Relaxed surfaces of Co7ZnB4 (Amm2)

Miller indices refer to the conventional cell with roughly a = 4.3 Å, b = 7.1 Å, c = 7.1 Å. A slab's termination, or an adsorbate's site, needn't be the most stable one. Unless it was free, the lattice is the bulk crystal's, which may come from another functional.

A (100) slab (24 B, 42 Co and 6 Zn atoms), relaxed in r2SCAN with the first 24 atoms held:
72
Lattice="7.049 0 0 0 7.0605 0 0 0 25.5677" pbc="T T F"
B 1.712 1.688 11.241
B 5.236 1.843 11.241
B 5.236 5.218 11.241
B 1.712 5.373 11.241
Co 2.389 0 12.212
Co 4.659 0 12.212
Co 6.988 1.2 12.212
Co 3.463 2.33 12.212
Co 1.135 3.53 12.212
Co 5.914 3.53 12.212
Co 3.463 4.73 12.212
Co 6.988 5.86 12.212
B 1.712 1.688 13.183
B 5.236 1.843 13.183
B 5.236 5.218 13.183
B 1.712 5.373 13.183
Co 1.272 0 14.327
Zn 5.937 0 14.327
Co 3.558 1.18 14.327
Co 0.034 2.35 14.327
Zn 2.413 3.53 14.327
Co 4.796 3.53 14.327
Co 0.034 4.711 14.327
Co 3.558 5.88 14.327
B 1.729 1.776 7.279
B 5.253 1.754 7.279
B 1.729 5.284 7.279
B 5.253 5.306 7.279
Co 2.361 0 7.937
Co 7.015 1.232 7.948
Co 3.49 2.298 7.948
Co 5.885 3.53 7.937
Co 3.49 4.763 7.948
Co 7.015 5.828 7.948
Co 4.686 0 7.989
Co 1.161 3.53 7.989
B 1.721 1.67 9.078
B 5.246 1.86 9.078
B 5.246 5.2 9.078
B 1.721 5.39 9.078
Co 1.264 0 10.108
Zn 5.951 0 10.114
Co 3.553 1.184 10.101
Co 0.028 2.347 10.101
Zn 2.426 3.53 10.114
Co 4.789 3.53 10.108
Co 0.028 4.714 10.101
Co 3.553 5.877 10.101
B 1.72 1.694 15.498
B 5.244 1.837 15.498
B 5.244 5.224 15.498
B 1.72 5.367 15.498
Co 2.414 0 16.422
Co 7.001 1.177 16.431
Co 3.477 2.353 16.431
Co 5.938 3.53 16.422
Co 3.477 4.707 16.431
Co 7.001 5.883 16.431
Co 4.675 0 16.471
Co 1.15 3.53 16.471
B 1.726 1.694 17.453
B 5.251 1.836 17.453
B 5.251 5.225 17.453
B 1.726 5.366 17.453
Co 1.233 0 18.509
Co 3.523 1.182 18.494
Co 7.047 2.348 18.494
Co 4.757 3.53 18.509
Co 7.047 4.712 18.494
Co 3.523 5.878 18.494
Zn 5.85 0 18.718
Zn 2.325 3.53 18.718

A (120) slab (32 B, 56 Co and 8 Zn atoms), relaxed in r2SCAN:
96
Lattice="7.049 0 0 0 11.0201 0 0 0 24.862" pbc="T T F"
Co 2.318 1.547 7.16
Co 4.621 1.698 7.219
Co 7.02 4.644 7.595
Co 3.572 10.253 7.611
B 1.573 3.386 7.771
B 5.304 3.599 7.795
B 5.168 8.931 7.833
Zn 6.068 10.868 7.84
B 1.86 9.087 7.924
Co 6.928 2.292 8.014
Co 3.528 7.817 8.047
Zn 2.375 5.485 8.151
B 5.559 7.319 8.199
Co 4.809 5.523 8.443
Co 1.306 10.975 8.449
Co 3.471 3.206 8.643
Co 7.025 8.687 8.677
B 1.662 7.576 8.887
B 1.656 1.973 8.989
B 5.279 1.914 9.164
Co 0.07 6.299 9.175
Co 3.498 0.797 9.324
Co 5.898 3.833 9.747
Co 1.129 3.879 9.746
Co 2.419 9.363 9.832
Co 4.67 9.524 9.757
Co 0.031 1.449 10.22
Co 3.489 6.974 10.151
B 5.205 5.649 10.392
B 1.7 0.166 10.474
B 5.276 0.359 10.47
B 1.693 5.772 10.49
Co 3.433 4.63 10.615
Co 6.985 10.122 10.649
Zn 5.898 7.747 10.935
Co 1.239 7.729 11.022
Zn 2.391 2.249 11.104
Co 4.771 2.244 11.111
Co 6.969 5.382 11.459
B 5.208 4.208 11.632
Co 3.483 10.901 11.559
B 1.707 9.687 11.727
B 1.702 4.319 11.757
B 5.245 9.772 11.828
Co 3.554 8.522 11.947
Co 0.021 3.021 11.993
Co 5.91 0.619 12.448
Co 2.385 6.167 12.414
Co 4.652 6.167 12.379
Co 1.127 0.618 12.483
Co 3.546 3.764 12.869
Co 0.029 9.283 12.915
B 1.72 8.033 13.034
B 5.227 2.466 13.105
B 5.232 8.119 13.135
B 1.684 2.577 13.23
Co 7.007 6.904 13.303
Co 3.444 1.404 13.403
Co 1.246 4.541 13.751
Zn 5.916 4.536 13.758
Co 4.763 10.076 13.84
Zn 2.373 10.058 13.926
Co 6.958 2.155 14.247
Co 3.46 7.683 14.214
B 5.217 1.013 14.372
B 1.752 6.426 14.392
B 5.224 6.619 14.388
B 1.681 1.136 14.47
Co 3.555 5.337 14.642
Co 7.014 10.831 14.711
Co 5.944 8.442 15.03
Co 4.654 2.906 15.116
Co 2.374 2.952 15.115
Co 1.146 8.281 15.105
Co 7.023 5.988 15.538
Co 3.595 0.486 15.686
B 1.755 4.872 15.698
B 5.18 4.812 15.873
B 5.186 10.23 15.975
Co 6.996 3.579 16.219
Co 3.5 9.119 16.185
Co 1.284 1.263 16.419
Co 4.831 6.831 16.413
Zn 5.9 1.3 16.711
B 2.034 10.486 16.664
Co 3.403 4.493 16.848
Co 0.003 9.989 16.815
B 5.384 8.718 16.938
Zn 2.543 6.937 17.023
B 1.643 8.874 17.029
B 1.779 3.186 17.067
B 5.098 3.399 17.091
Co 3.496 2.141 17.267
Co 0.047 7.553 17.251
Co 1.096 5.087 17.643
Co 5.842 5.238 17.702

A (001) slab (16 B, 28 Co and 4 Zn atoms, net moment 1.6 μB), relaxed in r2SCAN with the first 18 atoms held:
48
Lattice="4.2306 0 0 0 7.0605 0 0 0 28.0945" pbc="T T F"
Co 2.115 1.2 11.585
Co 2.115 5.86 11.585
Co 0 2.35 11.68
Co 0 4.711 11.68
Co 2.115 3.53 12.781
Co 0 0 12.918
B 1.144 1.688 13.358
B 3.086 1.688 13.358
B 1.144 5.373 13.358
B 3.086 5.373 13.358
Co 2.115 0 14.036
Zn 0 3.53 14.059
Co 2.115 2.33 15.11
Co 2.115 4.73 15.11
Co 0 1.18 15.205
Co 0 5.88 15.205
Co 2.115 0 16.306
Co 0 3.53 16.443
Zn 0 3.53 7.03
Co 2.115 2.351 8.076
Co 2.115 4.709 8.076
Co 0 1.177 8.237
Co 0 5.883 8.237
Co 2.115 0 9.096
Co 0 3.53 9.39
B 1.164 1.859 9.851
B 3.067 1.859 9.851
B 1.164 5.202 9.851
B 3.067 5.202 9.851
Zn 0 0 10.545
Co 2.115 3.53 10.537
B 1.129 1.856 16.875
B 3.101 1.856 16.875
B 1.129 5.204 16.875
B 3.101 5.204 16.875
Zn 0 0 17.608
Co 2.115 3.53 17.607
Co 2.115 1.187 18.574
Co 2.115 5.874 18.574
Co 0 2.377 18.825
Co 0 4.684 18.825
Co 2.115 3.53 19.921
Co 0 0 20.014
B 1.195 1.662 20.339
B 3.036 1.662 20.339
B 1.195 5.399 20.339
B 3.036 5.399 20.339
Co 2.115 0 21.038

A (011) slab (24 B, 42 Co and 6 Zn atoms), relaxed in r2SCAN with the first 24 atoms held:
72
Lattice="4.2306 0 0 0 9.9769 0 0 0 28.1795" pbc="T T F"
B 1.144 2.395 11.998
B 3.086 2.395 11.998
B 1.144 7.384 11.998
B 3.086 7.384 11.998
Co 2.115 4.088 12.784
Co 2.115 9.076 12.784
Co 0 0.89 12.879
Co 0 5.879 12.879
Co 2.115 1.68 13.67
Co 0 3.341 13.664
Co 2.115 6.668 13.67
Co 0 8.33 13.664
B 1.144 0.007 14.383
B 3.086 0.007 14.383
B 1.144 4.995 14.383
B 3.086 4.995 14.383
Co 0 1.671 15.332
Co 2.115 3.284 15.277
Co 0 6.659 15.332
Co 2.115 8.272 15.277
Co 2.115 0.79 16.077
Co 2.115 5.778 16.077
Zn 0 4.187 16.181
Zn 0 9.175 16.181
B 1.224 2.581 7.252
B 3.006 2.581 7.252
B 1.224 7.57 7.252
B 3.006 7.57 7.252
Co 2.115 4.306 7.702
Co 2.115 9.294 7.702
Co 0 1.038 7.795
Co 0 6.027 7.795
Co 0 3.46 8.626
Co 0 8.448 8.626
Co 2.115 1.676 8.745
Co 2.115 6.664 8.745
B 1.147 0.047 9.404
B 3.084 0.047 9.404
B 1.147 5.035 9.404
B 3.084 5.035 9.404
Co 0 1.724 10.33
Co 2.115 3.326 10.309
Co 0 6.713 10.33
Co 2.115 8.314 10.309
Co 2.115 0.793 11.127
Co 2.115 5.781 11.127
Zn 0 4.209 11.183
Zn 0 9.198 11.183
B 1.143 2.381 16.985
B 3.088 2.381 16.985
B 1.143 7.37 16.985
B 3.088 7.37 16.985
Co 2.115 4.076 17.75
Co 2.115 9.065 17.75
Co 0 0.859 17.886
Co 0 5.848 17.886
Co 2.115 1.677 18.654
Co 0 3.317 18.674
Co 2.115 6.665 18.654
Co 0 8.306 18.674
B 1.163 4.957 19.35
B 3.067 4.957 19.35
B 1.163 9.946 19.35
B 3.067 9.946 19.35
Co 0 1.612 20.324
Co 2.115 3.298 20.276
Co 0 6.601 20.324
Co 2.115 8.286 20.276
Co 2.115 0.829 20.99
Co 2.115 5.817 20.99
Zn 0 4.136 21.253
Zn 0 9.124 21.253

A (111) slab (32 B, 56 Co and 8 Zn atoms), relaxed in r2SCAN with the first 38 atoms held:
96
Lattice="8.2211 0 0 2.1771 7.9378 0 0 0 25.8978" pbc="T T F"
B 9.1 3.928 10.602
B 6.078 7.897 10.602
Co 1.881 0.429 10.754
Co 6.073 0.424 10.806
Co 3.051 4.393 10.806
Co 7.08 4.398 10.754
Co 6.073 2.524 11.885
Co 1.881 2.564 11.851
Co 3.051 6.493 11.885
Co 7.08 6.533 11.851
B 3.901 2.961 12.144
B 8.1 3.167 12.083
B 9.1 6.93 12.144
B 5.078 7.136 12.083
Co 3.982 0.921 12.424
Zn 8.113 0.915 12.435
Zn 5.091 4.884 12.435
Co 9.181 4.889 12.424
Co 1.935 0.354 13.526
Co 5.928 0.387 13.463
Co 7.134 4.323 13.526
Co 2.906 4.356 13.463
B 2.901 2.2 13.626
B 8.1 6.169 13.626
B 6.923 2.271 13.829
B 3.901 6.239 13.829
Co 0.874 2.736 14.033
Co 4.903 2.741 13.981
Co 1.881 6.709 13.981
Co 6.073 6.704 14.033
Co 3.896 0.867 15.112
Co 7.925 0.906 15.077
Co 9.095 4.836 15.112
Co 4.903 4.875 15.077
B 5.923 1.509 15.31
B 2.901 5.478 15.31
B 1.724 1.304 15.371
B 6.923 5.273 15.371
Co 6.312 3.648 7.109
Co 3.29 7.617 7.109
Co 1.907 3.699 7.151
Co 7.106 7.668 7.151
B 2.027 1.544 7.302
B 7.226 5.513 7.302
B 6.082 1.551 7.404
B 3.06 5.52 7.404
Co 4.062 2.102 7.49
Co 8.238 2.068 7.547
Co 5.216 6.037 7.547
Co 9.261 6.071 7.49
Co 3.002 0.241 8.607
Co 7.074 0.239 8.576
Co 4.052 4.208 8.576
Co 8.201 4.21 8.607
B 0.858 0.682 8.908
B 5.077 0.878 8.85
B 6.057 4.651 8.908
B 2.055 4.847 8.85
Co 6.168 2.588 9.205
Co 3.146 6.557 9.205
Zn 2.068 2.577 9.284
Zn 7.267 6.546 9.284
Co 8.097 2.047 10.239
Co 5.075 6.016 10.239
Co 4.124 2.009 10.299
Co 9.323 5.978 10.299
B 5.065 3.872 10.388
B 10.264 7.841 10.388
Co 7.014 3.241 15.642
Co 3.992 7.21 15.642
Zn 2.923 3.226 15.656
Zn 8.122 7.195 15.656
Co 4.961 2.646 16.712
Co 8.956 2.692 16.657
Co 1.939 6.615 16.712
Co 5.934 6.661 16.657
B 0.734 0.534 16.893
B 5.933 4.503 16.893
B 4.737 0.604 17.046
B 1.715 4.573 17.046
Co 2.755 1.095 17.254
Co 6.947 1.094 17.335
Co 3.925 5.063 17.335
Co 7.954 5.064 17.254
Co 2.801 3.244 18.33
Co 8 7.212 18.33
Co 6.903 3.231 18.361
B 9.02 3.79 18.442
Co 3.881 7.2 18.361
B 5.998 7.758 18.442
B 4.921 3.691 18.451
B 10.121 7.66 18.451
Co 4.973 1.593 18.808
Co 1.951 5.562 18.808
Zn 0.763 1.667 18.921
Zn 5.962 5.636 18.921

A (010) slab (16 B, 28 Co and 4 Zn atoms, net moment 2.7 μB), relaxed in r2SCAN with the first 18 atoms held:
48
Lattice="4.2306 0 0 0 7.049 0 0 0 26.9604" pbc="T T F"
B 1.144 1.712 11.047
B 3.086 1.712 11.047
B 1.144 5.236 11.202
B 3.086 5.236 11.202
Co 0 0.034 11.709
Co 2.115 3.463 11.69
Co 2.115 1.135 12.89
Zn 0 2.413 12.89
Co 0 4.796 12.89
Co 2.115 5.914 12.89
Co 0 0.034 14.07
Co 2.115 3.463 14.09
B 1.144 5.236 14.578
B 3.086 5.236 14.578
B 1.144 1.712 14.733
B 3.086 1.712 14.733
Co 0 3.558 15.24
Co 2.115 6.988 15.22
Co 2.115 3.387 7.133
Co 0 6.929 7.084
B 1.248 5.279 7.535
B 2.983 5.279 7.535
B 0.896 1.772 7.668
B 3.334 1.772 7.668
Co 2.115 0.064 8.09
Co 0 3.66 8.106
Co 2.115 2.351 9.331
Co 0 1.24 9.407
Co 2.115 4.65 9.37
Zn 0 5.916 9.363
Co 0 3.572 10.532
Co 2.115 6.992 10.545
Co 0 1.265 16.431
Co 2.115 2.388 16.421
Co 2.115 4.66 16.414
Zn 0 5.937 16.442
Co 0 3.559 17.601
Co 2.115 7.014 17.593
B 1.093 1.745 18.105
B 3.137 1.745 18.105
B 1.189 5.214 18.251
B 3.042 5.214 18.251
Co 2.115 3.452 18.771
Co 0 0.026 18.943
Co 2.115 1.139 19.782
Co 0 4.818 19.854
Co 2.115 5.932 19.899
Zn 0 2.393 20.069

A (102) slab (32 B, 56 Co and 8 Zn atoms), relaxed in r2SCAN with the first 38 atoms held:
96
Lattice="7.0605 0 0 0 11.0128 0 0 0 24.305" pbc="T T F"
Co 3.53 0.899 10.09
Co 0 6.405 10.09
Co 2.35 3.229 10.598
Co 4.711 3.229 10.598
Co 1.18 8.735 10.598
Co 5.88 8.735 10.598
Co 0 0.096 11.054
Co 3.53 5.602 11.054
B 1.688 1.276 11.155
B 5.373 1.276 11.155
B 1.843 6.782 11.155
B 5.218 6.782 11.155
Co 0 2.437 11.549
Co 3.53 7.943 11.549
Co 1.2 4.915 11.879
Co 5.86 4.915 11.879
Co 2.33 10.421 11.879
Co 4.73 10.421 11.879
Zn 3.53 1.706 12.426
Zn 0 7.213 12.426
B 1.688 3.034 12.62
B 5.373 3.034 12.62
B 1.843 8.54 12.62
B 5.218 8.54 12.62
Co 3.53 4.149 12.798
Co 0 9.656 12.798
Co 1.18 0.973 13.306
Co 5.88 0.973 13.306
Co 2.35 6.479 13.306
Co 4.711 6.479 13.306
Co 0 3.346 13.762
Co 3.53 8.853 13.762
B 1.688 4.526 13.863
B 5.373 4.526 13.863
B 1.843 10.033 13.863
B 5.218 10.033 13.863
Co 3.53 0.181 14.257
Co 0 5.687 14.257
Zn 0 0.754 7.023
Zn 3.53 6.261 7.023
B 1.712 1.991 7.357
B 5.348 1.991 7.357
Co 0 3.195 7.362
B 1.818 7.498 7.357
B 5.242 7.498 7.357
Co 3.53 8.701 7.362
Co 2.328 0.022 7.936
Co 4.733 0.022 7.936
Co 1.203 5.528 7.936
Co 5.858 5.528 7.936
B 1.934 3.578 8.005
B 5.127 3.578 8.005
B 1.596 9.084 8.005
B 5.464 9.084 8.005
Co 3.53 2.264 8.195
Co 0 7.77 8.195
Co 3.53 4.648 8.772
Co 0 10.155 8.772
Co 1.162 1.692 9.263
Co 5.898 1.692 9.263
Co 2.368 7.198 9.263
Co 4.693 7.198 9.263
Zn 0 3.97 9.671
Zn 3.53 9.476 9.671
B 1.857 5.316 9.916
B 5.203 5.316 9.916
B 1.673 10.822 9.916
B 5.388 10.822 9.916
Co 2.345 2.669 14.575
Co 4.716 2.669 14.575
Co 1.185 8.175 14.575
Co 5.875 8.175 14.575
Zn 3.53 4.994 15.105
Zn 0 10.501 15.105
B 1.86 0.829 15.313
B 5.2 0.829 15.313
B 1.67 6.336 15.313
B 5.39 6.336 15.313
Co 0 2.036 15.656
Co 3.53 7.543 15.656
Co 1.174 4.257 16.003
Co 5.887 4.257 16.003
Co 2.357 9.763 16.003
Co 4.704 9.763 16.003
Co 3.53 0.971 16.536
Co 0 6.478 16.536
B 1.911 2.281 16.553
B 5.149 2.281 16.553
B 1.619 7.788 16.553
B 5.441 7.788 16.553
Co 3.53 3.444 16.925
Co 0 8.951 16.925
Co 1.181 0.405 17.179
Co 5.879 0.405 17.179
Co 2.349 5.911 17.179
Co 4.712 5.911 17.179

A (012) slab (32 B, 56 Co and 8 Zn atoms, net moment 0.7 μB), relaxed in r2SCAN with the first 36 atoms held:
96
Lattice="4.2306 0 0 0 15.7825 0 0 0 26.8609" pbc="T T F"
Co 2.115 3.632 11.74
Co 2.115 1.067 11.82
Zn 0 8.969 11.841
Co 0 11.583 11.816
B 1.144 7.007 12.037
B 3.086 7.007 12.037
B 1.144 15.037 11.967
B 3.086 15.037 11.967
Co 2.115 10.512 12.245
Co 0 2.645 12.339
Co 2.115 13.131 12.274
Co 0 5.301 12.397
Co 2.115 8.364 13.317
Co 0 0.533 13.393
Co 2.115 5.8 13.396
Zn 0 13.702 13.417
B 1.144 3.987 13.544
B 3.086 3.987 13.544
B 1.144 11.74 13.613
B 3.086 11.74 13.613
Co 2.115 15.244 13.822
Co 2.115 2.081 13.851
Co 0 7.378 13.915
Co 0 10.033 13.973
Co 2.115 13.097 14.894
Zn 0 2.652 14.994
Co 0 5.266 14.97
Co 2.115 10.532 14.973
B 1.144 8.72 15.121
B 3.086 8.72 15.121
B 1.144 0.69 15.19
B 3.086 0.69 15.19
Co 2.115 4.195 15.398
Co 2.115 6.814 15.428
Co 0 12.111 15.492
Co 0 14.766 15.55
Zn 0 10.607 7.016
Co 2.115 5.323 7.135
Co 0 13.214 7.235
B 0.873 8.604 7.485
B 3.358 8.604 7.485
Co 2.115 12.077 7.577
Co 2.115 14.463 7.578
Co 0 4.307 7.737
Co 0 6.812 7.676
Co 2.115 9.903 8.439
Zn 0 15.489 8.448
Co 2.115 7.458 8.572
Co 0 2.201 8.772
B 1.157 5.615 8.85
B 3.074 5.615 8.85
Co 2.115 3.607 9.006
B 1.084 13.357 8.966
B 3.147 13.357 8.966
Co 2.115 1.042 9.061
Co 0 11.589 9.231
Co 0 8.985 9.317
Co 2.115 14.715 10.152
Zn 0 4.237 10.298
Co 0 6.848 10.262
Co 2.115 12.114 10.251
B 1.172 10.312 10.375
B 3.058 10.312 10.375
B 1.165 2.265 10.462
B 3.066 2.265 10.462
Co 2.115 5.771 10.656
Co 2.115 8.406 10.684
Co 0 0.543 10.785
Co 0 13.701 10.768
Co 2.115 2.051 16.393
Co 0 10.026 16.532
Co 2.115 15.273 16.538
Zn 0 7.38 16.577
B 1.145 13.432 16.683
B 3.085 13.432 16.683
B 1.16 5.382 16.776
B 3.07 5.382 16.776
Co 2.115 8.925 16.934
Co 2.115 11.557 17.107
Co 0 1.057 17.183
Co 0 3.636 17.199
Co 0 14.673 18.043
Co 2.115 6.765 18.075
B 1.218 2.373 18.194
B 3.012 2.373 18.194
Co 2.115 4.22 18.204
B 1.243 10.166 18.344
B 2.987 10.166 18.344
Zn 0 12.129 18.302
Co 2.115 0.534 18.539
Co 2.115 13.771 18.521
Co 0 5.653 18.578
Co 0 8.678 18.6
B 0.844 7.168 19.62
B 3.386 7.168 19.62
Co 2.115 8.702 19.584

A (021) slab (32 B, 56 Co and 8 Zn atoms, net moment 1.9 μB), relaxed in r2SCAN with the first 36 atoms held:
96
Lattice="4.2306 0 0 0 15.7672 0 0 0 27.1569" pbc="T T F"
Co 2.115 4.166 11.683
Co 2.115 6.785 11.653
Co 0 12.172 11.745
Co 0 14.745 11.713
B 1.144 0.775 11.872
B 3.086 0.775 11.872
B 1.144 8.589 12.011
B 3.086 8.589 12.011
Co 0 2.653 12.246
Co 2.115 10.443 12.221
Co 2.115 13.171 12.245
Zn 0 5.309 12.256
Co 2.115 2.053 13.231
Co 0 7.44 13.323
Co 0 10.013 13.291
Co 2.115 15.201 13.262
B 1.144 11.81 13.451
B 3.086 11.81 13.451
B 1.144 3.857 13.589
B 3.086 3.857 13.589
Zn 0 0.576 13.834
Co 2.115 5.711 13.799
Co 2.115 8.439 13.823
Co 0 13.688 13.824
Co 2.115 10.469 14.84
Co 2.115 13.088 14.81
Co 0 2.708 14.901
Co 0 5.281 14.87
B 1.144 7.077 15.029
B 3.086 7.077 15.029
B 1.144 14.892 15.168
B 3.086 14.892 15.168
Co 2.115 0.978 15.377
Co 2.115 3.707 15.402
Co 0 8.956 15.402
Zn 0 11.611 15.412
Co 0 10.483 7.139
B 0.864 7.152 7.498
B 3.367 7.152 7.498
Co 2.115 8.734 7.505
Co 2.115 11.561 7.586
Co 2.115 0.595 8.583
Co 0 5.695 8.56
Co 0 8.526 8.686
B 1.213 10.22 8.731
B 3.017 10.22 8.731
Co 2.115 13.595 8.663
Zn 0 14.844 8.846
Co 0 12.228 8.897
B 1.19 2.359 8.959
B 3.041 2.359 8.959
Co 2.115 6.812 9.046
Co 2.115 4.152 9.06
Co 0 3.67 10.048
Co 0 1.14 10.083
Co 2.115 8.894 10.134
Co 2.115 11.552 10.112
B 1.142 5.488 10.293
B 3.088 5.488 10.293
B 1.078 13.356 10.437
B 3.153 13.356 10.437
Co 2.115 15.183 10.624
Co 2.115 2.144 10.75
Co 0 7.367 10.682
Zn 0 10.082 10.681
Co 2.115 5.723 16.401
Co 2.115 8.349 16.398
Co 0 0.562 16.474
Co 0 13.738 16.486
B 1.129 2.357 16.625
B 3.101 2.357 16.625
B 1.195 10.173 16.777
B 3.036 10.173 16.777
Co 2.115 12.005 16.933
Zn 0 6.832 16.958
Co 2.115 14.756 16.97
Co 0 4.261 17.085
Co 0 9.003 17.891
Co 2.115 1.045 18.015
Co 2.115 3.604 17.969
Co 0 11.593 18.017
B 1.15 13.355 18.162
B 3.081 13.355 18.162
B 1.253 5.432 18.322
B 2.978 5.432 18.322
Co 2.115 7.318 18.586
Co 0 15.238 18.559
Zn 0 2.141 18.672
Co 2.115 9.896 18.756
Co 0 6.658 19.428
Co 2.115 12.081 19.53
Co 2.115 14.7 19.45
B 0.869 8.546 19.658
B 3.361 8.546 19.658
Co 0 10.468 20.002
Zn 0 13.202 20.192

A (010) slab (32 B, 56 Co and 8 Zn atoms, net moment 2.2 μB), relaxed in r2SCAN:
96
Lattice="7.049 0 0 0 8.4612 0 0 0 28.1409" pbc="T T F"
Zn 5.865 0.078 7.013
Co 2.468 6.315 7.164
Co 4.724 6.344 7.272
Co 1.211 8.403 7.338
Co 3.521 4.261 8.212
Co 7.005 6.362 8.228
Co 3.521 8.448 8.199
Co 6.988 2.052 8.251
B 1.876 1.466 8.421
B 1.618 5.081 8.529
B 1.695 3.203 8.648
B 5.355 5.032 8.724
B 5.168 1.237 8.79
B 5.259 3.168 8.836
B 1.748 7.135 8.779
B 5.234 7.428 8.891
Co 3.482 2.169 9.324
Co 0.02 4.191 9.339
Co 3.537 6.317 9.393
Co 0.007 8.451 9.397
Zn 2.387 0.022 10.496
Co 4.774 0.024 10.536
Co 1.133 2.123 10.549
Co 5.911 2.117 10.528
Co 1.137 6.34 10.549
Co 5.907 6.328 10.495
Zn 2.406 4.24 10.558
Co 4.777 4.229 10.574
Co 0.02 0.004 11.741
Co 3.462 2.122 11.727
Co 0.041 4.237 11.71
Co 3.459 6.346 11.761
B 5.233 1.154 12.227
B 5.236 3.09 12.225
B 5.237 5.384 12.221
B 5.234 7.313 12.204
B 1.714 1.164 12.367
B 1.705 3.102 12.39
B 1.7 5.378 12.392
B 1.704 7.301 12.376
Co 3.549 0.007 12.881
Co 6.983 2.123 12.874
Co 3.551 4.231 12.906
Co 6.974 6.345 12.877
Co 1.265 0.005 14.053
Zn 5.929 0.002 14.069
Co 2.388 2.12 14.062
Co 4.658 2.119 14.067
Co 1.265 4.236 14.087
Zn 5.929 4.232 14.072
Co 4.658 6.349 14.074
Co 2.388 6.351 14.079
Co 3.551 0.001 15.235
Co 6.974 2.115 15.264
Co 3.549 4.238 15.26
Co 6.983 6.354 15.267
B 1.7 1.147 15.749
B 1.704 3.07 15.764
B 1.714 5.395 15.774
B 1.705 7.332 15.751
B 5.237 1.154 15.92
B 5.234 3.082 15.937
B 5.233 5.385 15.914
B 5.236 7.32 15.916
Co 0.041 0.007 16.431
Co 3.459 2.115 16.38
Co 0.02 4.235 16.4
Co 3.462 6.352 16.414
Zn 2.406 0.009 17.583
Co 1.137 2.109 17.592
Co 5.907 2.097 17.646
Zn 2.387 4.252 17.645
Co 4.774 4.254 17.605
Co 5.911 6.348 17.613
Co 1.133 6.353 17.592
Co 4.777 8.46 17.567
Co 3.537 2.086 18.748
Co 0.007 4.22 18.744
Co 3.482 6.4 18.817
Co 0.02 8.421 18.802
B 5.234 3.197 19.25
B 5.259 7.399 19.305
B 5.355 0.802 19.417
B 1.748 2.904 19.362
B 5.168 5.467 19.351
B 1.695 7.434 19.493
B 1.618 0.851 19.612
B 1.876 5.697 19.72
Co 3.521 0.03 19.929
Co 7.005 2.131 19.913
Co 3.521 4.217 19.942
Co 6.988 6.282 19.89
Co 1.211 4.172 20.803
Co 4.724 2.114 20.868
Co 2.468 2.084 20.977
Zn 5.865 4.308 21.128
